Relaxed surfaces of Bi3Ba20Sc8O28 (Pmmm)

Miller indices refer to the conventional cell with roughly a = 16.6 Å, b = 4.1 Å, c = 17.6 Å. A slab's termination, or an adsorbate's site, needn't be the most stable one. Unless it was free, the lattice is the bulk crystal's, which may come from another functional.

A (001) slab with Ba4O4 beyond the crystal's formula (Ba24Bi3O32Sc8), relaxed in r2SCAN:
67
Lattice="4.1224 0 0 0 16.6713 0 0 0 33.4764" pbc="T T F"
Ba 0.327 0.203 7.835
Ba 3.805 4.414 7.895
Ba 0.322 8.516 7.948
Ba 3.808 12.635 7.891
O 2.351 1.768 8.082
O 1.782 5.984 8.136
O 2.338 10.109 8.138
O 1.79 14.224 8.083
O 0.062 0.009 10.373
O 4.072 4.174 10.437
O 4.07 12.521 10.444
O 0.055 8.352 10.502
Ba 2.104 2.129 10.599
Ba 2.014 14.568 10.597
Ba 2.026 6.297 10.71
Ba 2.108 10.412 10.707
Sc 0.012 0.017 12.331
Sc 4.115 4.19 12.418
Sc 4.114 12.519 12.424
Sc 0.013 8.356 12.498
O 4.121 2.081 12.729
O 0.005 14.632 12.736
O 2.07 0.027 12.768
O 2.055 4.161 12.78
O 0.006 6.252 12.764
O 2.073 8.36 12.839
O 4.121 10.459 12.771
O 2.055 12.563 12.784
Ba 2.059 2.113 14.418
Ba 2.065 14.606 14.42
Ba 2.065 6.232 14.571
Ba 2.06 10.482 14.572
Bi 0 3.892 16.738
Bi 0 8.357 16.738
Bi 0 12.825 16.738
Ba 2.057 6.232 18.905
Ba 2.062 10.482 18.904
Ba 2.063 2.113 19.058
Ba 2.058 14.606 19.057
O 2.05 8.36 20.637
O 2.052 0.027 20.708
O 0.002 2.081 20.747
O 2.067 4.161 20.696
O 4.117 6.252 20.713
O 0.001 10.459 20.706
O 2.068 12.563 20.693
O 4.117 14.632 20.741
Sc 4.109 8.356 20.978
Sc 4.111 0.017 21.146
Sc 0.008 4.19 21.058
Sc 0.008 12.519 21.052
Ba 2.096 6.297 22.767
Ba 2.014 10.412 22.769
Ba 2.019 2.129 22.877
Ba 2.108 14.568 22.879
O 0.051 4.174 23.04
O 4.067 8.352 22.974
O 0.053 12.521 23.032
O 4.06 0.009 23.103
O 2.34 5.984 25.34
O 1.785 10.109 25.338
O 1.771 1.768 25.394
O 2.332 14.224 25.394
Ba 3.8 8.516 25.528
Ba 3.796 0.203 25.642
Ba 0.318 4.414 25.581
Ba 0.315 12.635 25.586

A (001) slab with Ba10O10 beyond the crystal's formula (Ba50Bi6O66Sc16, net moment 1.7 μB), relaxed in r2SCAN:
138
Lattice="4.1224 0 0 0 33.3426 0 0 0 38.9328" pbc="T T F"
Ba 2.061 18.923 8.233
O 0 20.176 8.582
Ba 0 22.033 10.132
Ba 0 16.025 10.367
O 2.061 17.583 10.372
O 2.061 23.657 10.524
Ba 0 25.706 10.512
Ba 0 29.617 10.667
Ba 0 0.333 10.754
Ba 0 12.198 10.776
O 2.061 27.483 10.788
Ba 0 4.385 10.917
O 2.061 13.858 10.877
O 2.061 31.403 10.89
O 2.061 2.087 11.005
Ba 0 8.325 10.972
O 2.061 6.096 11.136
O 2.061 10.024 11.106
O 0 20.99 12.568
Ba 2.061 18.684 12.659
O 0 16.482 12.893
O 0 25.286 13.036
Ba 2.061 23.26 13.116
O 0 29.413 13.21
O 0 0.182 13.265
Ba 2.061 14.437 13.34
O 0 12.432 13.356
Ba 2.061 27.344 13.37
Ba 2.061 31.43 13.44
O 0 4.284 13.451
O 0 8.384 13.524
Ba 2.061 2.254 13.563
Ba 2.061 6.342 13.735
Ba 2.061 10.392 13.682
Sc 0 20.929 14.519
Sc 0 16.729 14.814
O 0 18.832 14.906
O 2.061 20.929 14.963
Sc 0 25.14 15.025
O 0 22.988 15.077
Sc 0 0.122 15.229
Sc 0 29.313 15.199
Sc 0 12.57 15.332
O 2.061 16.759 15.299
Sc 0 4.266 15.448
O 2.061 25.079 15.359
O 0 27.213 15.41
Sc 0 8.426 15.525
O 0 14.716 15.497
O 2.061 29.321 15.528
O 2.061 0.115 15.614
O 0 31.4 15.564
O 0 2.163 15.686
O 2.061 12.651 15.702
O 2.061 4.242 15.774
O 0 6.337 15.796
O 0 10.54 15.779
O 2.061 8.45 15.854
Ba 2.061 18.969 16.617
Ba 2.061 22.842 16.9
Ba 2.061 14.813 17.152
Ba 2.061 27.131 17.193
Ba 2.061 31.339 17.244
Ba 2.061 2.127 17.369
Ba 2.061 6.329 17.576
Ba 2.061 10.626 17.561
Bi 0 24.809 19.184
Bi 0 20.226 19.271
Bi 0 29.337 19.346
Bi 0 4.005 19.587
Bi 0 8.533 19.749
Bi 0 13.117 19.662
Ba 2.061 22.717 21.372
Ba 2.061 27.013 21.357
Ba 2.061 31.216 21.564
Ba 2.061 2.003 21.688
Ba 2.061 6.212 21.74
Ba 2.061 18.529 21.78
Ba 2.061 10.5 22.033
Ba 2.061 14.373 22.315
O 2.061 24.892 23.079
O 0 27.005 23.137
O 2.061 20.692 23.231
O 0 22.803 23.154
O 2.061 29.1 23.159
O 0 31.18 23.246
O 2.061 33.227 23.319
O 0 1.943 23.369
O 2.061 4.021 23.405
O 0 18.627 23.436
Sc 0 24.916 23.407
O 0 6.129 23.523
Sc 0 29.076 23.485
O 2.061 8.263 23.574
O 2.061 16.584 23.634
Sc 0 20.772 23.6
Sc 0 4.029 23.734
Sc 0 33.221 23.704
Sc 0 8.203 23.908
O 0 10.355 23.856
O 2.061 12.414 23.97
O 0 14.511 24.027
Sc 0 16.614 24.119
Sc 0 12.414 24.414
Ba 2.061 27 25.198
Ba 2.061 22.951 25.251
O 0 24.958 25.408
Ba 2.061 31.089 25.369
Ba 2.061 1.912 25.493
O 0 29.059 25.481
Ba 2.061 5.999 25.562
Ba 2.061 18.906 25.593
O 0 20.911 25.577
O 0 3.93 25.722
O 0 33.161 25.668
Ba 2.061 10.083 25.817
O 0 8.057 25.897
O 0 16.86 26.04
Ba 2.061 14.659 26.274
O 0 12.352 26.364
O 2.061 23.318 27.827
O 2.061 27.246 27.797
O 2.061 31.256 27.927
O 2.061 1.939 28.043
Ba 0 25.018 27.961
Ba 0 28.957 28.016
O 2.061 5.86 28.145
O 2.061 19.485 28.056
Ba 0 21.145 28.157
Ba 0 33.01 28.178
Ba 0 3.726 28.266
Ba 0 7.637 28.421
O 2.061 9.685 28.409
O 2.061 15.76 28.561
Ba 0 17.317 28.566
Ba 0 11.309 28.8
O 0 13.167 30.351
Ba 2.061 14.42 30.7

A (001) slab with Ba18Sc8O28 beyond the crystal's formula (Ba38Bi3O56Sc16, net moment 4.7 μB), relaxed in r2SCAN:
113
Lattice="4.1224 0 0 0 16.6713 0 0 0 46.8657" pbc="T T F"
Ba 2.061 2.084 7.94
Ba 2.061 6.289 8.078
Ba 2.061 14.545 8.085
O 2.061 0.005 9.591
O 0 2.087 9.59
O 2.061 4.163 9.596
O 0 6.236 9.573
O 0 14.603 9.585
O 2.061 8.225 9.783
O 2.061 12.604 9.784
Sc 0 0.009 9.97
Sc 0 4.165 9.971
Sc 0 8.388 10.108
Sc 0 12.444 10.116
O 0 10.416 10.245
Ba 2.061 10.399 11.812
O 0 0.069 11.942
Ba 2.061 2.092 11.851
O 0 4.129 11.945
Ba 2.061 6.26 11.879
Ba 2.061 14.57 11.877
O 0 8.097 12.059
O 0 12.747 12.064
O 2.061 2.25 14.548
Ba 0 4.139 14.593
O 2.061 6.353 14.629
Ba 0 8.256 14.648
Ba 0 12.34 14.622
O 2.061 14.76 14.61
Ba 0 16.572 14.567
O 2.061 10.522 14.659
O 0 0.031 17.134
O 0 4.148 17.191
O 0 12.546 17.204
Ba 2.061 2.113 17.319
O 0 8.33 17.253
Ba 2.061 14.556 17.331
Ba 2.061 6.268 17.431
Ba 2.061 10.388 17.446
Sc 0 0.008 19.088
Sc 0 4.161 19.168
Sc 0 8.33 19.24
Sc 0 12.513 19.18
O 2.061 0.003 19.474
O 0 2.064 19.463
O 2.061 4.128 19.493
O 0 6.229 19.475
O 2.061 8.331 19.547
O 0 10.438 19.468
O 2.061 12.54 19.51
O 0 14.617 19.459
Ba 2.061 2.078 21.171
Ba 2.061 14.601 21.172
Ba 2.061 6.207 21.3
Ba 2.061 10.46 21.302
Bi 0 3.907 23.437
Bi 0 8.336 23.433
Bi 0 12.764 23.428
Ba 2.061 6.212 25.564
Ba 2.061 10.465 25.566
Ba 2.061 2.07 25.693
Ba 2.061 14.593 25.695
O 2.061 8.34 27.319
O 0 2.054 27.407
O 2.061 4.131 27.356
O 0 6.233 27.397
O 0 10.443 27.391
O 2.061 12.543 27.373
O 0 14.608 27.403
O 2.061 16.668 27.392
Sc 0 8.341 27.626
Sc 0 4.159 27.686
Sc 0 12.51 27.697
Sc 0 16.664 27.778
Ba 2.061 6.284 29.42
Ba 2.061 10.403 29.435
Ba 2.061 2.115 29.535
Ba 2.061 14.559 29.547
O 0 8.341 29.613
O 0 4.126 29.661
O 0 12.524 29.675
O 0 16.64 29.732
Ba 0 4.331 32.244
O 2.061 6.15 32.206
Ba 0 8.415 32.218
O 2.061 10.318 32.237
Ba 0 0.099 32.298
O 2.061 1.912 32.255
Ba 0 12.532 32.272
O 2.061 14.421 32.318
O 0 3.925 34.802
O 0 8.574 34.807
O 0 12.542 34.92
O 0 16.602 34.924
Ba 2.061 2.102 34.988
Ba 2.061 10.411 34.987
Ba 2.061 14.579 35.015
Ba 2.061 6.272 35.054
O 0 6.256 36.621
Sc 0 4.227 36.75
Sc 0 8.283 36.758
Sc 0 12.506 36.894
Sc 0 16.662 36.895
O 2.061 4.068 37.082
O 2.061 8.446 37.082
O 0 2.068 37.281
O 0 10.435 37.293
O 2.061 12.508 37.27
O 0 14.584 37.276
O 2.061 16.667 37.275
Ba 2.061 2.126 38.78
Ba 2.061 10.383 38.788
Ba 2.061 14.587 38.925

A (001) slab with Ba12O12 beyond the crystal's formula (Ba32Bi3O40Sc8, net moment 0.7 μB), relaxed in r2SCAN:
83
Lattice="4.1224 0 0 0 16.6713 0 0 0 39.1078" pbc="T T F"
Ba 2.002 1.981 8.129
Ba 2.487 6.11 8.123
Ba 2.145 10.267 8.141
Ba 1.571 14.409 8.119
O 0.114 0.358 8.236
O 0.418 4.525 8.211
O 3.65 12.833 8.228
O 4.058 8.672 8.256
O 2.2 2.222 10.694
Ba 0.118 4.052 10.709
O 2.318 6.321 10.702
Ba 0.281 8.161 10.734
O 1.957 10.492 10.715
Ba 4.034 12.3 10.711
O 1.73 14.64 10.688
Ba 3.772 16.488 10.664
O 0.011 0.039 13.243
O 0.039 4.174 13.331
O 4.075 12.539 13.315
Ba 2.067 2.096 13.442
O 0.003 8.347 13.359
Ba 1.97 14.527 13.435
Ba 2.134 6.243 13.544
Ba 2.062 10.365 13.544
Sc 4.113 -0.001 15.193
Sc 0.024 4.159 15.3
Sc 0.011 8.328 15.343
Sc 4.096 12.501 15.286
O 0.004 2.055 15.582
O 2.08 4.126 15.628
O 0.009 6.23 15.596
O 4.118 10.433 15.585
O 2.039 12.534 15.614
O 4.114 14.608 15.562
O 2.054 16.667 15.59
O 2.069 8.33 15.653
Ba 2.069 2.07 17.289
Ba 2.049 14.591 17.276
Ba 2.072 6.21 17.418
Ba 2.055 10.456 17.411
Bi 4.112 12.772 19.548
Bi 0.011 3.899 19.559
Bi 0 8.336 19.554
Ba 2.068 6.216 21.697
Ba 2.051 10.461 21.69
Ba 2.073 2.08 21.831
Ba 2.053 14.601 21.819
O 2.068 0.004 23.516
O 0.009 2.063 23.545
O 2.083 4.137 23.493
O 0.005 6.239 23.523
O 2.053 8.341 23.454
O 4.113 10.441 23.512
O 2.042 12.545 23.48
O 4.118 14.616 23.526
Sc 0.026 4.17 23.822
Sc 4.112 8.344 23.764
Sc 4.099 12.512 23.808
Sc 0.009 0.001 23.914
Ba 2.061 6.307 25.565
Ba 1.989 10.428 25.564
Ba 2.151 2.145 25.673
O 4.12 8.324 25.749
Ba 2.056 14.576 25.665
O 0.046 4.132 25.793
O 4.084 12.497 25.777
O 4.111 16.633 25.864
Ba 0.345 0.183 28.445
O 2.388 2.032 28.42
Ba 0.088 4.371 28.397
O 2.164 6.179 28.392
Ba 3.845 8.511 28.374
O 1.807 10.35 28.405
Ba 4.007 12.621 28.399
O 1.925 14.451 28.414
O 0.466 3.838 30.88
O 0.063 7.999 30.852
O 3.709 12.145 30.896
O 4.012 16.311 30.873
Ba 2.544 2.263 30.989
Ba 1.979 6.405 30.967
Ba 1.64 10.561 30.985
Ba 2.12 14.691 30.98

A (001) slab with Ba6O6 beyond the crystal's formula (Ba46Bi6O62Sc16, net moment 0.7 μB), relaxed in r2SCAN:
130
Lattice="4.1224 0 0 0 33.3426 0 0 0 33.4764" pbc="T T F"
Ba 0 21.311 7.615
Ba 0 11.549 7.72
Ba 0 25.261 7.921
Ba 0 3.939 8.042
Ba 0 7.801 8.002
O 2.061 20.046 7.956
Ba 0 29.213 7.992
Ba 0 33.267 7.99
O 2.061 10.085 8.054
O 2.061 23.749 8.056
O 2.061 2.256 8.227
O 2.061 6.166 8.245
O 2.061 27.639 8.178
O 2.061 31.629 8.192
Ba 2.061 18.933 10.032
O 0 12.288 10.136
O 0 16.524 10.17
Ba 2.061 14.704 10.331
O 0 21.054 10.266
O 0 0.019 10.54
O 0 8.134 10.549
Ba 2.061 23.053 10.528
O 0 25.196 10.495
O 0 29.294 10.542
O 0 4.057 10.608
Ba 2.061 10.183 10.694
Ba 2.061 27.146 10.737
Ba 2.061 31.257 10.72
Ba 2.061 2.055 10.766
Ba 2.061 6.124 10.846
Sc 0 12.446 12.113
Sc 0 16.711 12.064
Sc 0 20.895 12.198
O 0 14.536 12.391
O 2.061 12.468 12.496
O 0 18.756 12.451
Sc 0 25.05 12.476
Sc 0 29.195 12.52
Sc 0 33.324 12.5
Sc 0 4.098 12.595
Sc 0 8.242 12.553
O 2.061 16.6 12.569
O 2.061 20.854 12.614
O 0 10.379 12.654
O 0 22.957 12.679
O 2.061 25.062 12.838
O 0 27.158 12.843
O 2.061 4.07 12.946
O 0 6.16 12.905
O 2.061 8.268 12.879
O 2.061 29.236 12.884
O 0 31.293 12.898
O 2.061 33.327 12.936
O 0 2.019 12.953
Ba 2.061 14.514 14.108
Ba 2.061 18.779 14.083
Ba 2.061 22.87 14.434
Ba 2.061 10.49 14.475
Ba 2.061 31.221 14.549
Ba 2.061 2.055 14.605
Ba 2.061 27.126 14.619
Ba 2.061 6.169 14.707
Bi 0 12.889 16.553
Bi 0 20.454 16.563
Bi 0 8.336 16.738
Bi 0 25.007 16.738
Bi 0 3.783 16.923
Bi 0 29.56 16.914
Ba 2.061 10.502 18.77
Ba 2.061 14.617 18.871
Ba 2.061 18.793 18.927
Ba 2.061 22.888 18.858
Ba 2.061 6.181 19.001
Ba 2.061 27.144 19.042
Ba 2.061 2.157 19.368
Ba 2.061 31.235 19.393
O 2.061 12.602 20.531
O 0 14.653 20.524
O 2.061 16.687 20.541
O 2.061 8.404 20.598
O 0 10.511 20.572
O 0 18.721 20.579
O 2.061 20.778 20.593
O 0 22.856 20.633
O 2.061 24.952 20.638
O 0 6.293 20.823
O 0 27.057 20.798
O 2.061 0.071 20.907
Sc 0 8.429 20.923
Sc 0 12.573 20.881
O 2.061 29.16 20.862
O 2.061 4.204 20.98
Sc 0 16.69 20.976
Sc 0 20.819 20.956
Sc 0 24.964 21.001
O 0 31.258 21.026
O 0 2.135 21.085
Sc 0 29.119 21.279
Sc 0 4.226 21.364
Sc 0 33.303 21.412
Ba 2.061 10.547 22.63
Ba 2.061 14.616 22.71
Ba 2.061 22.868 22.739
Ba 2.061 6.488 22.783
Ba 2.061 18.757 22.757
O 0 8.538 22.928
O 0 12.614 22.868
O 0 16.653 22.937
O 0 20.72 22.934
Ba 2.061 26.961 22.949
O 0 24.818 22.982
Ba 2.061 1.967 23.146
O 0 28.96 23.211
O 0 0.147 23.307
O 0 4.384 23.341
Ba 2.061 31.081 23.444
O 2.061 10.505 25.231
O 2.061 14.415 25.25
O 2.061 18.385 25.284
O 2.061 22.375 25.298
O 2.061 6.586 25.422
Ba 0 12.733 25.435
O 2.061 26.265 25.42
Ba 0 8.871 25.474
Ba 0 16.747 25.486
Ba 0 20.801 25.485
O 2.061 29.968 25.52
Ba 0 24.753 25.555
Ba 0 5.122 25.757
Ba 0 28.703 25.861

A (001) slab with Ba6O6 beyond the crystal's formula (Ba46Bi6O62Sc16, net moment 1.8 μB), relaxed in r2SCAN:
130
Lattice="4.1224 0 0 0 33.3426 0 0 0 33.4764" pbc="T T F"
Ba 0 16.247 7.597
Ba 0 25.894 7.705
O 2.061 17.517 7.948
Ba 0 29.702 7.9
Ba 0 0.359 8.004
Ba 0 12.247 7.956
O 2.061 27.351 7.981
Ba 0 4.381 8.139
O 2.061 13.782 8.059
O 2.061 31.322 8.128
O 2.061 1.995 8.245
Ba 0 8.329 8.156
O 2.061 5.991 8.348
O 2.061 9.924 8.293
Ba 2.061 18.704 9.992
O 0 25.169 10.139
O 0 16.442 10.245
O 0 20.954 10.166
Ba 2.061 22.824 10.414
O 0 29.374 10.416
O 0 0.146 10.517
O 0 12.386 10.532
Ba 2.061 14.495 10.487
Ba 2.061 27.257 10.633
O 0 4.219 10.68
O 0 8.318 10.715
Ba 2.061 31.406 10.703
Ba 2.061 2.233 10.814
Ba 2.061 10.384 10.849
Ba 2.061 6.324 10.94
Sc 0 20.81 12.077
Sc 0 25.025 12.143
Sc 0 16.664 12.157
O 0 18.748 12.431
O 0 22.957 12.404
Sc 0 29.255 12.404
Sc 0 0.09 12.483
Sc 0 12.532 12.499
O 2.061 20.899 12.495
O 2.061 25.034 12.503
O 0 27.15 12.565
Sc 0 4.24 12.673
Sc 0 8.395 12.709
O 2.061 16.673 12.671
O 2.061 29.262 12.739
O 0 14.629 12.759
O 0 31.35 12.778
O 2.061 0.073 12.879
O 0 2.122 12.947
O 2.061 12.568 12.884
O 2.061 4.196 13.011
O 0 6.289 13.009
O 0 10.479 12.961
O 2.061 8.392 13.051
Ba 2.061 18.835 14.072
Ba 2.061 22.878 14.259
Ba 2.061 14.682 14.381
Ba 2.061 27.062 14.395
Ba 2.061 31.275 14.472
Ba 2.061 2.116 14.625
Ba 2.061 10.57 14.729
Ba 2.061 6.303 14.789
Bi 0 24.877 16.52
Bi 0 20.363 16.59
Bi 0 29.333 16.599
Bi 0 4.009 16.878
Bi 0 12.98 16.887
Bi 0 8.465 16.957
Ba 2.061 22.772 18.747
Ba 2.061 27.039 18.688
Ba 2.061 31.227 18.851
Ba 2.061 2.068 19.004
Ba 2.061 6.281 19.082
Ba 2.061 18.66 19.096
Ba 2.061 10.465 19.217
Ba 2.061 14.508 19.405
O 2.061 24.95 20.425
O 0 22.864 20.516
O 0 27.053 20.467
O 2.061 29.147 20.465
O 0 31.22 20.529
O 2.061 20.774 20.592
O 2.061 33.269 20.598
O 0 1.993 20.698
O 2.061 4.08 20.738
O 0 18.714 20.718
O 2.061 16.669 20.805
Sc 0 24.948 20.767
Sc 0 29.103 20.804
O 0 6.193 20.911
O 2.061 8.308 20.973
O 2.061 12.444 20.982
O 0 14.595 21.046
Sc 0 20.811 20.978
Sc 0 33.252 20.994
Sc 0 4.088 21.073
O 0 10.385 21.072
Sc 0 8.318 21.334
Sc 0 16.678 21.32
Sc 0 12.532 21.4
Ba 2.061 27.018 22.537
Ba 2.061 22.958 22.628
Ba 2.061 31.11 22.663
Ba 2.061 1.937 22.773
Ba 2.061 6.086 22.844
O 0 25.025 22.762
O 0 29.124 22.796
O 0 20.957 22.944
Ba 2.061 18.848 22.989
O 0 33.197 22.959
O 0 3.968 23.06
Ba 2.061 10.518 23.063
O 0 16.901 23.232
O 0 8.173 23.338
O 0 12.389 23.311
Ba 2.061 14.638 23.485
O 2.061 27.352 25.128
O 2.061 23.418 25.184
O 2.061 31.348 25.232
O 2.061 2.021 25.349
Ba 0 25.014 25.321
Ba 0 28.961 25.337
O 2.061 19.56 25.417
O 2.061 5.992 25.495
O 2.061 15.826 25.529
Ba 0 21.096 25.52
Ba 0 32.984 25.472
Ba 0 3.64 25.577
Ba 0 7.449 25.771
Ba 0 17.096 25.88

A (001) slab with Ba12O12 beyond the crystal's formula (Ba52Bi6O68Sc16, net moment 1.6 μB), relaxed in r2SCAN:
142
Lattice="4.1224 0 0 0 33.3426 0 0 0 38.9328" pbc="T T F"
Ba 2.061 2.334 7.823
Ba 2.061 31.573 8.181
O 0 3.46 8.291
O 0 33.013 8.265
Ba 0 4.728 10.423
Ba 0 28.716 10.431
O 2.061 30.37 10.395
Ba 0 0.853 10.47
O 2.061 2.31 10.64
Ba 0 8.564 10.736
Ba 0 12.556 10.731
Ba 0 16.686 10.664
Ba 0 20.827 10.693
Ba 0 24.834 10.662
O 2.061 26.496 10.829
O 2.061 6.559 10.875
O 2.061 14.371 10.896
O 2.061 18.418 10.863
O 2.061 22.498 10.883
O 2.061 10.431 10.955
Ba 2.061 31.126 12.905
O 0 33.26 12.889
O 0 29.082 12.964
O 0 4.208 13.164
O 0 16.632 13.189
O 0 20.755 13.225
O 0 24.891 13.219
Ba 2.061 2.29 13.269
O 0 8.376 13.307
O 0 12.511 13.288
Ba 2.061 6.367 13.422
Ba 2.061 14.529 13.418
Ba 2.061 18.716 13.392
Ba 2.061 26.918 13.362
Ba 2.061 10.431 13.516
Ba 2.061 22.847 13.458
Sc 0 33.292 14.829
Sc 0 29.14 14.931
Sc 0 4.193 15.129
Sc 0 16.641 15.148
Sc 0 20.797 15.213
Sc 0 24.962 15.217
O 0 31.24 15.239
O 0 2.031 15.317
Sc 0 8.337 15.299
Sc 0 12.491 15.272
O 2.061 29.181 15.311
O 2.061 33.324 15.326
O 0 27.093 15.399
O 2.061 4.106 15.504
O 0 6.222 15.549
O 0 18.702 15.539
O 0 22.873 15.517
O 2.061 8.313 15.645
O 0 10.426 15.607
O 2.061 12.525 15.619
O 0 14.598 15.578
O 2.061 16.655 15.561
O 2.061 20.783 15.554
O 2.061 24.998 15.55
Ba 2.061 31.219 16.891
Ba 2.061 2.01 17.02
Ba 2.061 14.582 17.242
Ba 2.061 18.737 17.211
Ba 2.061 27.186 17.197
Ba 2.061 6.154 17.328
Ba 2.061 22.893 17.308
Ba 2.061 10.419 17.379
Bi 0 20.607 19.438
Bi 0 25.117 19.395
Bi 0 29.686 19.435
Bi 0 3.657 19.497
Bi 0 8.226 19.537
Bi 0 12.736 19.495
Ba 2.061 10.45 21.625
Ba 2.061 22.923 21.554
Ba 2.061 27.189 21.605
Ba 2.061 6.157 21.736
Ba 2.061 14.606 21.722
Ba 2.061 18.76 21.691
Ba 2.061 31.333 21.913
Ba 2.061 2.123 22.042
O 2.061 20.818 23.313
O 0 22.917 23.325
O 2.061 25.029 23.288
O 2.061 8.345 23.383
O 0 10.469 23.416
O 2.061 12.56 23.378
O 0 14.641 23.394
O 2.061 16.688 23.372
O 0 18.745 23.355
O 0 27.121 23.384
O 2.061 29.236 23.428
O 0 6.25 23.533
O 2.061 0.019 23.607
O 2.061 4.161 23.622
Sc 0 25.006 23.633
O 0 31.312 23.616
O 0 2.102 23.693
Sc 0 8.38 23.716
Sc 0 12.546 23.72
Sc 0 20.851 23.661
Sc 0 16.702 23.784
Sc 0 29.149 23.804
Sc 0 4.202 24.001
Sc 0 0.051 24.104
Ba 2.061 22.912 25.417
Ba 2.061 10.495 25.475
Ba 2.061 14.627 25.541
Ba 2.061 18.814 25.515
Ba 2.061 26.976 25.511
Ba 2.061 6.425 25.571
O 0 20.831 25.645
O 0 24.966 25.626
O 0 8.452 25.714
O 0 12.587 25.708
O 0 16.711 25.744
Ba 2.061 31.053 25.664
O 0 29.134 25.769
O 0 0.083 26.044
Ba 2.061 2.217 26.028
O 0 4.261 25.969
O 2.061 10.845 28.049
O 2.061 18.972 28.037
O 2.061 22.912 27.978
O 2.061 6.847 28.104
O 2.061 14.924 28.069
O 2.061 26.783 28.058
Ba 0 12.516 28.239
Ba 0 20.787 28.202
Ba 0 24.778 28.196
Ba 0 8.509 28.271
Ba 0 16.656 28.269
O 2.061 31.033 28.293
O 2.061 2.973 28.538
Ba 0 4.626 28.502
Ba 0 28.615 28.51
Ba 0 32.49 28.463
O 0 29.883 30.641
O 0 0.33 30.668
Ba 2.061 1.77 30.751
Ba 2.061 31.008 31.11

A (001) slab with Ba4O4 beyond the crystal's formula (Ba44Bi6O60Sc16, net moment 1.4 μB), relaxed in r2SCAN:
126
Lattice="4.1224 0 0 0 33.3426 0 0 0 33.4764" pbc="T T F"
Ba 0 29.401 7.597
Ba 0 0.18 7.786
Ba 0 15.816 7.769
O 2.061 31.998 7.946
Ba 0 4.239 8.024
O 2.061 28.175 8.007
O 2.061 2.623 8.133
Ba 0 12.018 8.073
O 2.061 14.356 8.089
Ba 0 8.16 8.169
O 2.061 6.527 8.32
O 2.061 10.426 8.318
O 0 16.504 10.199
Ba 2.061 27.105 10.159
O 0 29.322 10.242
O 0 0.162 10.334
O 0 20.766 10.372
O 0 24.886 10.374
Ba 2.061 31.263 10.369
Ba 2.061 18.968 10.467
Ba 2.061 2.166 10.632
O 0 4.221 10.591
O 0 12.396 10.594
Ba 2.061 23.068 10.565
O 0 8.309 10.73
Ba 2.061 14.399 10.715
Ba 2.061 6.253 10.905
Ba 2.061 10.289 10.937
Sc 0 16.656 12.165
Sc 0 29.172 12.177
Sc 0 0.001 12.271
Sc 0 20.874 12.304
Sc 0 25.061 12.307
O 0 18.698 12.544
Sc 0 4.143 12.573
Sc 0 12.453 12.586
O 2.061 16.652 12.605
O 2.061 20.774 12.649
O 0 22.901 12.631
O 0 27.129 12.57
O 2.061 29.212 12.599
O 0 31.291 12.586
O 2.061 0.002 12.736
Sc 0 8.287 12.737
O 0 14.607 12.749
O 2.061 24.954 12.7
O 0 2.041 12.825
O 2.061 4.104 12.925
O 2.061 12.528 12.928
O 0 6.201 12.975
O 0 10.416 12.975
O 2.061 8.309 13.05
Ba 2.061 31.185 14.216
Ba 2.061 18.748 14.269
Ba 2.061 27.149 14.3
Ba 2.061 22.912 14.419
Ba 2.061 2.004 14.458
Ba 2.061 14.661 14.453
Ba 2.061 6.144 14.765
Ba 2.061 10.458 14.775
Bi 0 20.458 16.649
Bi 0 25.053 16.584
Bi 0 29.583 16.647
Bi 0 3.76 16.829
Bi 0 12.885 16.828
Bi 0 8.29 16.892
Ba 2.061 22.885 18.701
Ba 2.061 27.199 18.711
Ba 2.061 18.681 19.023
Ba 2.061 31.339 19.018
Ba 2.061 10.431 19.057
Ba 2.061 6.194 19.177
Ba 2.061 14.594 19.208
Ba 2.061 2.158 19.261
O 2.061 25.034 20.426
O 2.061 20.815 20.548
O 0 22.926 20.501
O 0 27.142 20.501
O 2.061 29.238 20.551
O 2.061 -0.002 20.741
O 0 18.736 20.728
Sc 0 25.056 20.74
O 0 31.301 20.652
O 2.061 8.388 20.777
O 0 10.442 20.846
O 2.061 12.569 20.828
O 0 2.052 20.891
O 2.061 4.13 20.878
O 0 6.214 20.906
O 0 14.645 20.932
O 2.061 16.69 20.871
Sc 0 20.889 20.89
Sc 0 29.2 20.904
Sc 0 -0.001 21.206
Sc 0 8.282 21.17
Sc 0 12.469 21.172
Sc 0 4.171 21.3
Sc 0 16.687 21.311
Ba 2.061 23.054 22.539
Ba 2.061 27.089 22.572
O 0 25.033 22.747
Ba 2.061 18.943 22.761
Ba 2.061 31.176 22.844
Ba 2.061 10.275 22.911
O 0 20.946 22.882
O 0 29.122 22.885
Ba 2.061 14.375 23.01
Ba 2.061 2.08 23.107
O 0 8.456 23.103
O 0 12.577 23.104
O 0 33.18 23.143
O 0 4.021 23.234
Ba 2.061 6.238 23.318
O 0 16.839 23.277
O 2.061 22.917 25.158
O 2.061 26.816 25.157
Ba 0 25.182 25.307
O 2.061 30.72 25.343
O 2.061 18.986 25.388
Ba 0 21.324 25.403
O 2.061 1.344 25.53
O 2.061 5.168 25.47
Ba 0 29.104 25.452
Ba 0 17.526 25.707
Ba 0 33.163 25.691
Ba 0 3.942 25.88
